Relaxed structures: Cu(001) on AlF3(01−12) (rhombohedral trifluoride structure)

The metal film is strained to fit the substrate, and the learned potential PET-MAD placed it. DFT then relaxed the substrate's upper half and the film's two nearest planes, with the rest of the film rigid.

The substrate's slab alone (24 Al and 72 F atoms), relaxed in r2SCAN+rVV10:
96
Lattice="0 10.0044 0 -9.603 -5.0022 0 0 0 28.857" pbc="T T F"
F -6.719 -2.803 5.5
F -6.719 2.199 5.5
F -1.917 2.199 5.5
F -1.917 7.201 5.5
F -8.313 0.629 6.813
F -3.512 0.629 6.813
F -8.313 5.631 6.813
F -3.512 5.631 6.813
F -8.71 -1.829 6.856
F -3.908 -1.829 6.856
F -8.71 3.173 6.856
F -3.908 3.173 6.856
Al -7.235 -2.903 7.082
Al -7.235 2.099 7.082
Al -2.433 2.099 7.082
Al -2.433 7.102 7.082
Al -9.601 -0.418 7.382
Al -4.8 -0.418 7.382
Al -9.601 4.584 7.382
Al -4.8 4.584 7.382
F -5.834 0.99 7.54
F -1.032 0.99 7.54
F -5.834 5.992 7.54
F -1.032 5.992 7.54
F -6.246 -1.407 7.564
F -6.246 3.596 7.564
F -1.445 3.596 7.564
F -1.445 8.598 7.564
F -7.662 -2.998 8.924
F -7.662 2.004 8.924
F -2.861 2.004 8.924
F -2.861 7.006 8.924
F -9.056 -0.488 9.027
F -4.255 -0.488 9.027
F -9.056 4.514 9.027
F -4.255 4.514 9.027
F -5.759 -2.074 10.357
F -6.245 0.427 10.357
F -1.443 0.427 10.357
F -5.759 2.929 10.357
F -0.957 2.929 10.357
F -6.245 5.43 10.357
F -1.443 5.43 10.357
F -0.957 7.931 10.357
Al -7.202 -3.091 10.707
Al -4.801 -0.59 10.707
Al -7.202 1.911 10.707
Al -2.401 1.911 10.707
Al -4.801 4.412 10.707
Al 0 4.412 10.707
Al -2.401 6.913 10.707
Al 0 9.414 10.707
F -8.637 -4.107 11.068
F -8.159 -1.619 11.068
F -3.357 -1.619 11.068
F -8.637 0.895 11.068
F -3.836 0.895 11.068
F -8.159 3.383 11.068
F -3.357 3.383 11.068
F -3.836 5.898 11.068
F -6.645 -3.194 12.387
F -6.645 1.808 12.387
F -1.843 1.808 12.387
F -1.843 6.811 12.387
F -5.258 -0.684 12.489
F -5.258 4.318 12.489
F -0.457 4.318 12.489
F -0.457 9.321 12.489
F -8.639 -2.275 13.85
F -8.639 2.727 13.85
F -3.837 2.727 13.85
F -3.837 7.729 13.85
F -8.228 0.33 13.872
F -3.426 0.33 13.872
F -8.228 5.332 13.872
F -3.426 5.332 13.872
Al -7.192 -3.264 14.03
Al -7.192 1.738 14.03
Al -2.39 1.738 14.03
Al -2.39 6.74 14.03
Al -4.826 -0.78 14.332
Al -4.826 4.222 14.332
Al -0.024 4.222 14.332
Al -0.024 9.225 14.332
F -6.3 -1.855 14.559
F -5.907 0.689 14.601
F -1.105 0.689 14.601
F -6.3 3.148 14.559
F -1.499 3.147 14.559
F -5.907 5.692 14.601
F -1.105 5.692 14.601
F -1.499 8.15 14.559
F -9.111 -0.878 15.913
F -4.309 -0.878 15.913
F -9.111 4.125 15.913
F -4.309 4.125 15.913

The strained film alone (60 Cu atoms), relaxed in r2SCAN+rVV10:
60
Lattice="0 10.0044 0 -9.603 -5.0022 0 0 0 28.857" pbc="T T F"
Cu -9.361 -3.911 18.176
Cu -6.8 -3.244 18.176
Cu -7.44 -0.91 18.176
Cu -4.88 -0.243 18.176
Cu -2.319 0.424 18.176
Cu -8.081 1.425 18.176
Cu -5.52 2.092 18.176
Cu -2.959 2.759 18.176
Cu -0.398 3.426 18.176
Cu -8.721 3.759 18.176
Cu -6.16 4.426 18.176
Cu -3.599 5.093 18.176
Cu -1.038 5.76 18.176
Cu -4.239 7.427 18.176
Cu -1.679 8.094 18.176
Cu -8.4 -2.41 19.899
Cu -5.839 -1.744 19.899
Cu -3.279 -1.077 19.899
Cu -9.04 -0.076 19.899
Cu -6.48 0.591 19.899
Cu -3.919 1.258 19.899
Cu -1.358 1.925 19.899
Cu -7.12 2.925 19.899
Cu -4.559 3.592 19.899
Cu -1.998 4.259 19.899
Cu -7.76 5.26 19.899
Cu -5.199 5.927 19.899
Cu -2.638 6.594 19.899
Cu -0.078 7.26 19.899
Cu -0.718 9.595 19.899
Cu -9.361 -3.911 21.703
Cu -6.8 -3.244 21.703
Cu -7.44 -0.909 21.703
Cu -4.88 -0.242 21.703
Cu -2.319 0.425 21.703
Cu -8.081 1.425 21.703
Cu -5.52 2.092 21.703
Cu -2.959 2.759 21.703
Cu -0.398 3.426 21.703
Cu -8.721 3.759 21.703
Cu -6.16 4.426 21.703
Cu -3.599 5.093 21.703
Cu -1.038 5.76 21.703
Cu -4.239 7.428 21.703
Cu -1.679 8.095 21.703
Cu -8.401 -2.41 23.484
Cu -5.84 -1.743 23.484
Cu -3.279 -1.076 23.484
Cu -9.041 -0.076 23.484
Cu -6.48 0.591 23.484
Cu -3.919 1.258 23.484
Cu -1.358 1.925 23.484
Cu -7.12 2.926 23.484
Cu -4.559 3.593 23.484
Cu -1.999 4.26 23.484
Cu -7.76 5.26 23.484
Cu -5.2 5.927 23.484
Cu -2.639 6.594 23.484
Cu -0.078 7.261 23.484
Cu -0.718 9.595 23.484
